Relaxed structures: MgCuAgI4

The Ag and Cu atoms of MgCuAgI4 were arranged in different patterns on the sites that they share. All patterns used one cell of 14 atoms with 4 of these sites, and the atoms and the lattice relaxed.

MgCuAgI4 (C2), relaxed in HSE06 (VASP):
{"group": "C2", "cell": {"a": 9.094, "b": 12.338, "c": 6.432, "beta": 134.99}, "sites": [["Ag", "2b", 0, 0.2499, 0.5], ["Cu", "2b", 0, 0.75, 0.5], ["I", "4c", 0.2351, 0.6237, 0.9713], ["I", "4c", 0.2361, 0.8763, 0.5009], ["Mg", "2a", 0, 0, 0]]}

MgCuAgI4 (C2), relaxed in PBEsol (GPAW):
{"group": "C2", "cell": {"a": 8.845, "b": 12.009, "c": 6.254, "beta": 134.99}, "sites": [["Ag", "2b", 0, 0.25, 0.5], ["Cu", "2b", 0, 0.75, 0.5], ["I", "4c", 0.2231, 0.6216, 0.9714], ["I", "4c", 0.2483, 0.8784, 0.5252], ["Mg", "2a", 0, 0, 0]]}

MgCuAgI4 (C2), relaxed in r2SCAN (VASP):
{"group": "C2", "cell": {"a": 8.986, "b": 12.197, "c": 6.354, "beta": 134.99}, "sites": [["Ag", "2b", 0, 0.7497, 0.5], ["Cu", "2b", 0, 0.2503, 0.5], ["I", "4c", 0.2287, 0.3774, 0.488], ["I", "4c", 0.2403, 0.1227, 0.9688], ["Mg", "2a", 0, 0.9999, 0]]}

MgCuAgI4 (Aem2), relaxed in PBEsol (GPAW):
{"group": "Aem2", "cell": {"a": 8.843, "b": 8.723, "c": 12.158}, "sites": [["Ag", "4a", 0, 0, 0.4972], ["Cu", "4b", 0.5, 0, 0.4998], ["I", "4c", 0.0134, 0.25, 0.1421], ["I", "4c", 0.4881, 0.25, 0.1171], ["I", "8d", 0.2643, 0.0138, 0.3723], ["Mg", "4c", 0.2588, 0.25, 0.7491]]}

MgCuAgI4 (Aem2), relaxed in r2SCAN (VASP):
{"group": "Aem2", "cell": {"a": 8.988, "b": 8.835, "c": 12.37}, "sites": [["Ag", "4a", 0, 0, 0.4967], ["Cu", "4b", 0.5, 0, 0.4992], ["I", "4c", 0.0059, 0.25, 0.1423], ["I", "4c", 0.4942, 0.25, 0.1156], ["I", "8d", 0.2656, 0.0077, 0.3735], ["Mg", "4c", 0.2606, 0.25, 0.7492]]}

MgCuAgI4 (Ama2), relaxed in PBEsol (GPAW):
{"group": "Ama2", "cell": {"a": 8.743, "b": 8.835, "c": 12.212}, "sites": [["Ag", "4a", 0, 0, 0.5019], ["Cu", "4a", 0, 0, 0.0003], ["I", "4b", 0.25, 0.0214, 0.3611], ["I", "4b", 0.25, 0.4963, 0.3817], ["I", "8c", 0.0119, 0.2376, 0.1269], ["Mg", "4b", 0.25, 0.2525, 0.7512]]}

MgCuAgI4 (Ama2), relaxed in r2SCAN (VASP):
{"group": "Ama2", "cell": {"a": 8.857, "b": 8.976, "c": 12.417}, "sites": [["Ag", "4a", 0, 0, 0.5036], ["Cu", "4a", 0, 0, 0.9995], ["I", "4b", 0.25, 0.0037, 0.8817], ["I", "4b", 0.25, 0.0161, 0.3625], ["I", "8c", 0.0057, 0.236, 0.1258], ["Mg", "4b", 0.25, 0.2543, 0.7511]]}
